Relaxed structures: Fm-3m BaO(100) on Cc Ga2Se3(010)

8 cells of BaO(100) on 3 of Ga2Se3(010), with [01-1] along [101]; the film is strained by +4.2% and −0.4% in the plane and −1.0% along its normal. The learned potential PET-MAD placed the film on the substrate, for up to three pairs of terminations. DFT then relaxed up to 6 Å on each side of the interface, with the rest of the substrate held and the rest of the film rigid, and the same atoms of each slab alone.

The interface (56 Ba, 48 Ga, 56 O and 72 Se atoms), relaxed in r2SCAN+rVV10:
232
Lattice="4.5158 6.3271 0 -15.4574 6.3271 0 0 0 56" pbc="T T F"
Se -11.115 5.337 7.544
Se -4.457 5.337 7.544
Se 2.2 5.337 7.544
Se 0.116 2.292 7.696
Se -8.683 8.619 7.696
Se -2.026 8.619 7.696
Ga -9.167 6.401 8.151
Ga -2.509 6.401 8.151
Ga 4.149 6.401 8.151
Se -3.367 2.235 9.529
Se -12.166 8.562 9.529
Se -5.508 8.562 9.529
Ga -1.055 2.98 9.632
Ga -12.035 6.078 9.612
Ga -5.377 6.078 9.612
Ga 1.281 6.078 9.612
Ga -9.855 9.307 9.632
Ga -3.197 9.307 9.632
Se -7.743 5.409 9.817
Se -1.085 5.409 9.817
Se -9.884 11.736 9.817
Se 0.042 2.112 11.645
Ga -4.388 3.164 11.555
Se -10.97 5.493 11.628
Se -4.313 5.493 11.628
Se 2.345 5.493 11.628
Se -8.757 8.439 11.645
Se -2.1 8.439 11.645
Ga -13.187 9.491 11.555
Ga -6.529 9.491 11.555
Se -3.293 2.11 13.489
Se -7.607 5.497 13.509
Se -0.95 5.497 13.509
Se -12.092 8.437 13.489
Se -5.434 8.437 13.489
Se -9.749 11.824 13.509
Ga -1.078 3.166 13.553
Ga -9.878 9.492 13.553
Ga -3.22 9.492 13.553
Se -11.105 5.426 15.371
Se -4.448 5.426 15.371
Se 2.21 5.426 15.371
Ga -8.762 6.134 15.446
Ga -2.104 6.135 15.446
Ga -10.904 12.462 15.446
Ga -4.362 2.971 15.518
Ga -13.162 9.298 15.518
Ga -6.504 9.298 15.518
Se -0.048 2.263 15.593
Se -8.847 8.59 15.593
Se -2.19 8.59 15.593
Ga -12.135 6.329 17.411
Ga -5.478 6.329 17.411
Ga 1.18 6.329 17.411
Se -3.208 2.333 17.455
Se -7.692 5.274 17.475
Se -1.035 5.274 17.475
Se -12.007 8.66 17.455
Se -5.35 8.66 17.455
Se -9.834 11.601 17.475
Se 0.121 2.333 19.341
Se -11.021 5.274 19.322
Se -4.364 5.274 19.322
Se 2.294 5.274 19.322
Se -8.678 8.66 19.341
Se -2.021 8.66 19.341
Ga -8.807 6.329 19.386
Ga -2.149 6.329 19.386
Ga 4.509 6.329 19.386
Se -3.377 2.263 21.203
Se -12.176 8.59 21.203
Se -5.518 8.59 21.203
Ga -1.033 2.971 21.279
Ga -9.833 9.298 21.279
Ga -3.175 9.298 21.279
Se -7.776 5.426 21.426
Se -1.119 5.426 21.426
Ga -12.091 6.135 21.351
Ga -5.433 6.134 21.351
Ga 1.224 6.134 21.351
Se -9.918 11.753 21.426
Ga -4.407 3.165 23.244
Ga 2.251 3.166 23.244
Ga -6.549 9.492 23.244
Se 0.036 2.11 23.308
Se -10.936 5.497 23.288
Se -4.279 5.497 23.288
Se 2.379 5.497 23.288
Se -8.763 8.437 23.308
Se -2.106 8.437 23.308
Se -3.261 2.046 25.099
Se -0.918 5.481 25.112
Ga -7.738 3.168 25.225
Ga -1.065 3.163 25.219
Se -7.635 5.502 25.207
Se -12.112 8.448 25.184
Se -5.457 8.47 25.174
Ga -9.88 9.491 25.241
Se -9.758 11.818 25.196
Se -4.285 5.337 26.832
Ga -4.376 2.908 27.076
Ga -8.921 6.036 27.112
Ga -1.912 6.079 27.149
Ga -13.216 9.459 27.106
Ga -6.576 9.461 27.127
Se -2.167 8.537 27.25
Ga -10.873 12.446 27.157
Se -0.025 2.267 27.267
Se 2.201 5.547 27.268
Se -8.857 8.55 27.265
Se -11.189 5.461 27.477
Ga -5.817 6.241 28.372
Se -3.206 2.344 29.019
Se -5.366 8.442 28.951
Se -7.761 5.238 29.122
Se -12.01 8.884 29.102
Se -1.057 5.223 29.177
Se -10.073 11.746 29.334
Ga 1.069 6.338 29.453
Ga -13.171 7.115 29.991
O 1.552 6.192 31.208
O -13.08 7.174 31.795
Ba -9.957 7.738 31.913
Ba 2.032 3.728 32.031
Ba -7.733 10.727 32.017
Ba -0.48 0.658 32.08
Ba -3.425 3.493 32.055
Ba -1.344 6.657 32.097
Ba -4.36 8.905 32.079
Ba -6.59 5.706 32.159
O -6.242 2.834 32.335
O -0.833 3.085 32.34
O -9.783 4.998 32.323
O -3.908 6.011 32.301
O -7.461 8.181 32.367
O -10.892 10.086 32.386
O 1.997 3.983 34.749
O -1.135 6.347 34.742
O -7.853 11.089 34.722
O -0.248 0.681 34.751
O -3.477 3.08 34.784
Ba -0.7 3.526 34.801
Ba -9.548 5.169 34.836
O -6.698 5.581 34.802
Ba -12.823 7.406 34.758
O -4.499 8.67 34.801
Ba -10.614 10.564 34.785
Ba -6.189 2.87 34.877
Ba -3.946 6.044 34.888
Ba 1.55 6.695 34.932
O -10.174 7.765 34.865
Ba -7.276 8.312 34.881
Ba -0.181 0.755 37.561
O -6.26 2.732 37.561
Ba -3.481 3.128 37.561
O -0.702 3.523 37.561
Ba 2.076 3.919 37.561
O -9.56 5.105 37.561
Ba -6.781 5.5 37.561
O -4.002 5.896 37.561
Ba -1.224 6.291 37.561
O 1.555 6.687 37.561
O -12.86 7.478 37.561
Ba -10.081 7.873 37.561
O -7.302 8.268 37.561
Ba -4.523 8.664 37.561
O -10.602 10.641 37.561
Ba -7.823 11.037 37.561
O -0.181 0.755 40.291
Ba -6.26 2.732 40.291
O -3.481 3.128 40.291
Ba -0.702 3.523 40.291
O 2.076 3.919 40.291
Ba -9.56 5.105 40.291
O -6.781 5.5 40.291
Ba -4.002 5.896 40.291
O -1.224 6.291 40.291
Ba 1.555 6.687 40.291
Ba -12.86 7.478 40.291
O -10.081 7.873 40.291
Ba -7.302 8.268 40.291
O -4.523 8.664 40.291
Ba -10.602 10.641 40.291
O -7.823 11.037 40.291
Ba -0.181 0.755 43.021
O -6.26 2.732 43.021
Ba -3.481 3.128 43.021
O -0.702 3.523 43.021
Ba 2.076 3.919 43.021
O -9.56 5.105 43.021
Ba -6.781 5.5 43.021
O -4.002 5.896 43.021
Ba -1.224 6.291 43.021
O 1.555 6.687 43.021
O -12.86 7.478 43.021
Ba -10.081 7.873 43.021
O -7.302 8.268 43.021
Ba -4.523 8.664 43.021
O -10.602 10.641 43.021
Ba -7.823 11.037 43.021
O -0.192 0.751 45.826
Ba -6.256 2.738 45.768
O -3.492 3.124 45.826
Ba -0.698 3.528 45.768
O 2.066 3.914 45.826
Ba -9.555 5.11 45.768
O -6.792 5.496 45.826
Ba -3.998 5.901 45.768
O -1.234 6.287 45.826
Ba 1.56 6.692 45.768
Ba -12.855 7.483 45.768
O -10.092 7.869 45.826
Ba -7.297 8.274 45.768
O -4.534 8.66 45.826
Ba -10.597 10.646 45.768
O -7.834 11.033 45.826
O -6.263 2.712 48.33
O -0.706 3.503 48.33
O -9.563 5.084 48.33
O -4.005 5.875 48.33
O 1.552 6.666 48.33
O -12.863 7.457 48.33
O -7.305 8.248 48.33
O -10.605 10.621 48.33
Ba -0.182 0.753 48.452
Ba -3.482 3.126 48.452
Ba 2.075 3.917 48.452
Ba -6.782 5.498 48.452
Ba -1.224 6.289 48.452
Ba -10.082 7.871 48.452
Ba -4.524 8.662 48.452
Ba -7.824 11.035 48.452

The strained slab of Fm-3m BaO(100) alone (56 Ba and 56 O atoms), relaxed in r2SCAN+rVV10:
112
Lattice="4.5158 6.3271 0 -15.4574 6.3271 0 0 0 30.24" pbc="T T F"
Ba -0.192 0.763 6.975
Ba -3.495 3.138 6.973
Ba 2.064 3.93 6.973
Ba -6.794 5.508 6.974
Ba -1.234 6.301 6.975
Ba -10.092 7.879 6.975
Ba -4.534 8.672 6.975
Ba -7.837 11.047 6.973
O -6.167 2.658 7.094
O -0.606 3.45 7.096
O -9.467 5.03 7.095
O -3.908 5.819 7.095
O 1.649 6.611 7.095
O -12.765 7.398 7.096
O -7.209 8.191 7.096
O -10.51 10.569 7.096
O -0.174 0.756 9.585
O -3.474 3.127 9.584
O 2.084 3.918 9.585
O -6.773 5.499 9.585
O -1.216 6.292 9.584
O -10.074 7.872 9.584
O -4.515 8.664 9.584
O -7.816 11.036 9.585
Ba -6.263 2.741 9.656
Ba -0.704 3.53 9.654
Ba -9.564 5.111 9.655
Ba -4.004 5.902 9.654
Ba 1.553 6.695 9.655
Ba -12.861 7.486 9.655
Ba -7.305 8.276 9.654
Ba -10.604 10.649 9.654
Ba -0.172 0.761 12.397
O -6.251 2.738 12.397
Ba -3.472 3.134 12.397
O -0.693 3.529 12.397
Ba 2.086 3.924 12.397
O -9.551 5.111 12.397
Ba -6.772 5.506 12.397
O -3.993 5.902 12.397
Ba -1.214 6.297 12.397
O 1.565 6.692 12.397
O -12.851 7.483 12.397
Ba -10.072 7.879 12.397
O -7.293 8.274 12.397
Ba -4.514 8.67 12.397
O -10.593 10.647 12.397
Ba -7.814 11.042 12.397
O -0.172 0.761 15.127
Ba -6.251 2.738 15.127
O -3.472 3.134 15.127
Ba -0.693 3.529 15.127
O 2.086 3.924 15.127
Ba -9.551 5.111 15.127
O -6.772 5.506 15.127
Ba -3.993 5.902 15.127
O -1.214 6.297 15.127
Ba 1.565 6.692 15.127
Ba -12.851 7.483 15.127
O -10.072 7.879 15.127
Ba -7.293 8.274 15.127
O -4.514 8.67 15.127
Ba -10.593 10.647 15.127
O -7.814 11.042 15.127
Ba -0.172 0.761 17.857
O -6.251 2.738 17.857
Ba -3.472 3.134 17.857
O -0.693 3.529 17.857
Ba 2.086 3.924 17.857
O -9.551 5.111 17.857
Ba -6.772 5.506 17.857
O -3.993 5.902 17.857
Ba -1.214 6.297 17.857
O 1.565 6.692 17.857
O -12.851 7.483 17.857
Ba -10.072 7.879 17.857
O -7.293 8.274 17.857
Ba -4.514 8.67 17.857
O -10.593 10.647 17.857
Ba -7.814 11.042 17.857
Ba -6.246 2.743 20.604
Ba -0.688 3.534 20.604
Ba -9.546 5.116 20.604
Ba -3.988 5.907 20.604
Ba 1.57 6.698 20.604
Ba -12.846 7.489 20.604
Ba -7.288 8.28 20.604
Ba -10.588 10.652 20.604
O -0.182 0.757 20.662
O -3.482 3.129 20.662
O 2.075 3.92 20.662
O -6.782 5.502 20.662
O -1.224 6.293 20.662
O -10.082 7.875 20.662
O -4.524 8.666 20.662
O -7.824 11.038 20.662
O -6.254 2.717 23.166
O -0.696 3.508 23.166
O -9.554 5.09 23.166
O -3.996 5.881 23.166
O 1.562 6.672 23.166
O -12.854 7.463 23.166
O -7.296 8.254 23.166
O -10.596 10.626 23.166
Ba -0.173 0.759 23.288
Ba -3.473 3.132 23.288
Ba 2.085 3.922 23.288
Ba -6.773 5.504 23.288
Ba -1.215 6.295 23.288
Ba -10.072 7.877 23.288
Ba -4.515 8.668 23.288
Ba -7.814 11.04 23.288
